Relaxed surfaces of Y2Zr2N3 (C2/m)

Miller indices refer to the conventional cell with roughly a = 11.5 Å, b = 3.4 Å, c = 5.8 Å, beta = 104.9°. A slab's termination, or an adsorbate's site, needn't be the most stable one. Unless it was free, the lattice is the bulk crystal's, which may come from another functional.

A (31-1) slab (15 N, 10 Y and 10 Zr atoms), relaxed in r2SCAN:
35
Lattice="6.6846 0 0 2.8095 6.624 0 0 0 25.4333" pbc="T T F"
N 0.021 0.008 7.849
Zr 1.314 1.806 7.778
N 6.481 3.296 7.82
Y 4.794 1.602 7.871
N 2.94 3.325 7.867
Y 4.677 5.009 7.879
Zr 8.131 4.883 8.058
Zr 6.353 3.333 10.132
N 4.937 1.608 10.233
N 8 4.913 10.237
Y 0.169 0.038 10.294
Y 3.075 3.176 10.299
N 4.722 4.928 10.258
Zr 6.384 6.465 10.402
Zr 4.633 4.961 12.524
Y 5.104 1.615 12.728
N 3.227 3.211 12.717
Y 8.035 4.806 12.705
N 3.01 6.522 12.742
N 6.254 6.524 12.691
Zr 1.822 1.46 12.91
Zr 2.88 6.581 15.031
Y 3.38 3.245 15.135
Y 6.286 6.383 15.139
N 1.733 1.494 15.175
N 5.14 1.508 15.196
N 8.203 4.814 15.2
Zr 6.787 3.088 15.301
Zr 5.008 1.538 17.375
Y 1.778 1.412 17.554
N 3.514 3.096 17.566
N 6.658 3.125 17.613
Y 8.345 4.819 17.562
N 6.434 6.413 17.584
Zr 5.141 4.616 17.655

A (201) slab (12 N, 8 Y and 8 Zr atoms), relaxed in r2SCAN:
28
Lattice="3.3992 0 0 1.6996 9.1196 0 0 0 28.3522" pbc="T T F"
Zr 3.399 0.194 7.774
N 3.399 8.02 8.008
Y 1.7 6.3 8.678
N 3.399 4.65 9.034
Y 1.7 2.935 9.197
N 3.4 1.128 9.7
Zr 3.399 8.813 10.238
Zr 3.399 4.908 11.176
N 1.7 3.483 11.538
Y 3.399 1.786 12.055
N 1.7 0.032 12.421
Y 1.7 7.382 12.762
N 3.399 5.669 13.316
Zr 1.7 4.246 13.735
Zr 1.699 0.377 14.617
N 1.7 8.074 15.037
Y 3.399 6.361 15.59
N 1.7 4.592 15.931
Y 3.399 2.837 16.297
N 1.699 1.14 16.814
Zr 1.699 8.835 17.176
Zr 1.699 4.93 18.114
N 3.399 3.495 18.652
Y 1.699 1.689 19.155
N 1.699 9.094 19.318
Y 3.399 7.443 19.674
N 1.699 5.723 20.344
Zr 3.399 4.43 20.579

A (001) slab (9 N, 6 Y and 6 Zr atoms), relaxed in r2SCAN:
21
Lattice="3.3992 0 0 1.6996 5.7355 0 0 0 30.3276" pbc="T T F"
Zr 3.399 2.547 7.775
N 1.7 3.812 8.189
Y 3.399 5.552 8.803
N 3.399 1.461 9.537
Y 1.7 3.045 10.486
N 3.399 4.737 11.02
Zr 3.399 0.362 11.564
Zr 3.399 4.071 13.214
N 1.7 5.46 13.731
Y 1.7 1.394 14.363
N 3.399 2.989 15.164
Y 1.7 4.584 15.965
N 1.7 0.518 16.596
Zr 3.399 1.907 17.113
Zr 3.399 5.616 18.764
N 3.399 1.241 19.308
Y 1.7 2.933 19.841
N 3.399 4.516 20.79
Y 3.399 0.425 21.524
N 1.7 2.166 22.138
Zr 3.399 3.431 22.552

A (101) slab (15 N, 10 Y and 10 Zr atoms), relaxed in r2SCAN:
35
Lattice="3.3992 0 0 0 14.1067 0 0 0 24.5523" pbc="T T F"
N 1.7 1.895 7.683
N 1.7 8.745 7.72
Zr 0 3.242 7.81
Y 0 10.712 7.753
N 1.7 12.372 7.821
Y 0 0.031 7.909
Zr 0 7.419 7.884
N 0 3.546 9.929
Y 1.7 5.316 9.91
N 0 7.135 9.939
Zr 1.7 2.003 10.048
Zr 1.7 12.226 10.044
N 0 10.708 10.05
Y 1.7 8.953 10.208
Y 0 0.084 12.224
Zr 0 6.883 12.23
N 1.7 1.856 12.276
Y 0 3.627 12.329
N 1.7 5.404 12.253
Zr 0 10.935 12.323
N 1.7 12.414 12.299
Y 1.7 8.865 14.344
Zr 1.7 1.709 14.504
Zr 1.7 5.593 14.508
N 0 7.111 14.502
N 0 0.165 14.623
N 0 10.683 14.614
Y 1.7 12.503 14.643
Y 0 3.681 16.644
Zr 0 0.469 16.743
N 1.7 5.446 16.731
Zr 0 10.399 16.668
Y 0 7.106 16.799
N 1.7 9.073 16.832
N 1.7 1.817 16.87

A (51-2) slab (18 N, 12 Y and 12 Zr atoms), relaxed in r2SCAN:
42
Lattice="7.1952 0 0 -1.8072 8.7225 0 0 0 25.2731" pbc="T T F"
Y 5.288 7.9 7.76
N 0.228 7.094 8.106
N 4.591 5.824 8.372
Zr 2.326 6.491 8.394
Zr -0.482 5.187 8.506
N 1.612 4.506 8.819
Y 3.801 3.649 9.01
Y 0.748 2.277 9.466
N 2.931 1.448 9.744
N 0.002 0.001 9.932
Zr 5.013 0.614 9.999
Zr 0.337 8.147 10.043
N 2.402 7.267 10.422
Y 4.631 6.448 10.751
Y 1.53 5.063 11.187
N 3.763 4.243 11.344
N 0.812 2.793 11.737
Zr 5.838 3.445 11.734
Zr 2.974 2.195 11.823
N 5.039 1.364 12.144
Y 0.054 0.559 12.433
Y 2.355 7.888 12.84
N 4.565 7.083 13.129
Zr 3.766 5.002 13.539
N 1.597 5.654 13.536
Zr -0.566 6.252 13.45
N 5.841 4.204 13.929
Y 0.879 3.384 14.086
Y 4.973 1.999 14.523
N 0.007 1.18 14.851
Zr 2.072 0.3 15.231
Zr 4.591 7.833 15.275
N 2.407 8.447 15.341
N -0.523 6.999 15.529
Y 1.661 6.171 15.807
Y 5.803 4.798 16.263
N 0.796 3.941 16.454
Zr 2.891 3.261 16.767
Zr 0.083 1.956 16.879
N 5.013 2.623 16.901
N 2.181 1.353 17.167
Y 4.316 0.548 17.513

A (20-1) slab (9 N, 6 Y and 6 Zr atoms), relaxed in r2SCAN:
21
Lattice="3.3992 0 0 1.6996 6.9916 0 0 0 27.9205" pbc="T T F"
Y 3.399 6.68 7.85
N 3.399 4.501 8.621
Zr 3.399 2.339 9.025
N 3.399 0.026 9.395
Zr 1.7 4.824 9.837
N 1.7 2.676 10.476
Y 1.7 0.433 11.142
Y 3.399 3.126 12.269
N 3.399 0.851 12.895
Zr 1.7 5.698 13.61
N 1.7 3.479 13.96
Zr 1.7 1.26 14.311
N 3.399 6.107 15.025
Y 3.399 3.832 15.652
Y 1.7 6.526 16.778
N 1.7 4.282 17.444
Zr 1.7 2.134 18.084
N 3.399 6.933 18.526
Zr 3.399 4.619 18.895
N 3.399 2.457 19.299
Y 3.399 0.278 20.07

A (203) slab (21 N, 14 Y and 14 Zr atoms), relaxed in r2SCAN:
49
Lattice="3.3992 0 0 1.6996 19.5095 0 0 0 26.205" pbc="T T F"
Zr 1.7 12.179 7.811
N 3.399 13.513 7.806
Y 1.7 15.404 8.026
N 3.4 17.03 8.281
N 1.7 1.118 8.538
Y 1.7 18.77 8.545
Zr 3.399 2.444 8.829
Zr 3.399 6.461 9.366
N 1.7 7.813 9.391
Y 3.399 9.695 9.513
N 1.7 11.535 9.769
Y 3.399 13.337 10.289
N 1.7 15.122 10.31
Zr 3.4 16.628 10.467
Zr 1.7 0.928 10.899
N 3.399 2.464 10.966
Y 1.699 4.22 11.149
N 3.399 6.007 11.392
Y 1.7 7.786 11.829
N 3.399 9.544 11.882
Zr 1.7 11.015 12.022
Zr 1.7 15.077 12.58
N 3.399 16.542 12.72
Y 1.7 18.307 12.855
N 1.7 0.534 13.102
Y 3.399 2.271 13.35
N 1.699 4.036 13.485
Zr 3.399 5.502 13.625
Zr 3.399 9.563 14.183
N 1.7 11.034 14.323
Y 3.399 12.792 14.376
N 1.7 14.572 14.813
Y 3.399 16.359 15.056
N 1.7 18.115 15.239
Zr 1.7 0.141 15.306
Zr 1.699 3.95 15.738
N 3.399 5.457 15.895
Y 1.699 7.241 15.916
N 3.399 9.044 16.436
Y 1.7 10.883 16.692
N 3.399 12.766 16.814
Zr 1.7 14.117 16.839
Zr 1.699 18.134 17.376
Y 3.399 1.808 17.66
N 3.399 19.46 17.667
N 1.699 3.549 17.924
Y 3.399 5.174 18.179
N 1.699 7.065 18.399
Zr 3.399 8.4 18.394

A (20-3) slab (18 N, 12 Y and 12 Zr atoms), relaxed in r2SCAN:
42
Lattice="3.3992 0 0 1.6996 16.6663 0 0 0 27.8255" pbc="T T F"
Zr 1.7 7.005 7.716
Y 3.399 4.227 8.009
N 3.399 8.113 8.514
N 1.7 5.421 9.121
Y 1.7 9.53 9.688
Zr 3.399 12.466 9.692
N 3.399 2.87 9.864
Y 3.399 6.685 10.447
N 1.7 13.501 10.502
Zr 1.7 3.811 10.704
N 3.399 10.846 10.97
Zr 3.399 1.316 11.395
N 1.7 8.042 11.542
Y 3.399 14.98 11.679
N 1.7 2.351 12.411
Y 1.7 12 12.412
Zr 3.399 9.116 12.492
N 1.7 16.199 12.917
Zr 1.7 6.634 13.38
N 3.399 13.418 13.478
Y 3.399 3.747 13.695
Y 1.7 0.771 14.13
N 3.399 7.766 14.347
Zr 1.7 14.549 14.446
N 1.7 4.985 14.908
Zr 3.399 12.068 15.334
N 3.399 2.166 15.415
Y 1.7 9.183 15.413
Y 3.399 6.204 16.146
N 1.7 13.142 16.284
Zr 1.7 3.201 16.43
N 3.399 10.338 16.856
Zr 3.399 0.706 17.121
N 1.7 7.683 17.324
Y 3.399 14.498 17.378
N 1.7 1.647 17.961
Zr 3.399 8.718 18.133
Y 1.7 11.653 18.138
N 1.7 15.763 18.705
N 3.399 13.07 19.312
Y 1.7 0.29 19.817
Zr 1.7 14.179 20.11

A (40-3) slab (18 N, 12 Y and 12 Zr atoms), relaxed in r2SCAN:
42
Lattice="3.3992 0 0 1.6996 18.0478 0 0 0 27.3521" pbc="T T F"
Y 1.7 10.557 7.82
Zr 3.399 13.283 8.448
N 1.7 8.661 9.125
N 3.399 11.33 9.257
Y 3.399 3.793 9.625
N 1.7 14.059 9.558
Zr 1.7 6.688 10.062
Zr 3.399 9.28 10.225
N 3.399 1.916 10.95
Y 1.7 12.085 10.927
N 1.7 4.53 11.012
Y 3.399 15.053 11.146
N 3.399 7.397 11.39
Zr 1.7 17.979 11.867
Zr 1.7 2.542 12.058
N 3.399 13.018 12.403
Y 3.399 5.397 12.545
N 1.7 15.809 12.739
Y 1.7 8.279 13.059
N 1.7 0.558 13.155
Zr 3.399 11.083 13.701
Zr 1.7 13.755 13.651
N 1.7 6.232 14.197
Y 3.399 16.559 14.293
N 3.399 9.029 14.613
Y 3.399 1.393 14.807
N 1.7 11.82 14.949
Zr 1.7 4.248 15.294
Zr 3.399 6.859 15.485
N 1.7 17.441 15.963
Y 1.7 9.785 16.206
N 1.7 2.26 16.34
N 3.399 4.874 16.402
Y 3.399 12.753 16.425
Zr 1.7 15.558 17.127
Zr 1.7 0.102 17.29
Y 3.399 2.997 17.727
N 3.399 10.779 17.794
N 1.7 13.508 18.095
N 3.399 16.177 18.227
Zr 1.7 11.555 18.904
Y 3.399 14.281 19.532

A (10-1) slab (12 N, 8 Y and 8 Zr atoms), relaxed in r2SCAN:
28
Lattice="3.3992 0 0 0 11.4205 0 0 0 26.6197" pbc="T T F"
Y 0 4.068 7.839
Zr 1.7 6.866 8.021
N 0 7.806 8.982
N 1.7 5.059 9.131
N 0 2.42 9.432
Zr 1.7 3.199 10.424
Y 1.7 9.041 10.409
Zr 0 0.616 10.662
Y 0 6.073 10.653
N 1.7 1.466 11.847
N 0 10.031 11.853
N 1.7 7.222 11.965
Zr 0 8.139 13.086
Y 1.7 11.028 13.262
Y 0 2.603 13.357
Zr 1.7 5.492 13.534
N 0 6.409 14.655
N 0 0.745 14.772
N 1.7 3.6 14.766
Zr 1.7 1.595 15.957
Y 1.7 7.558 15.966
Y 0 4.59 16.211
Zr 0 10.432 16.195
N 1.7 11.211 17.187
N 0 8.573 17.488
N 1.7 5.826 17.638
Zr 0 6.765 18.599
Y 1.7 9.564 18.781
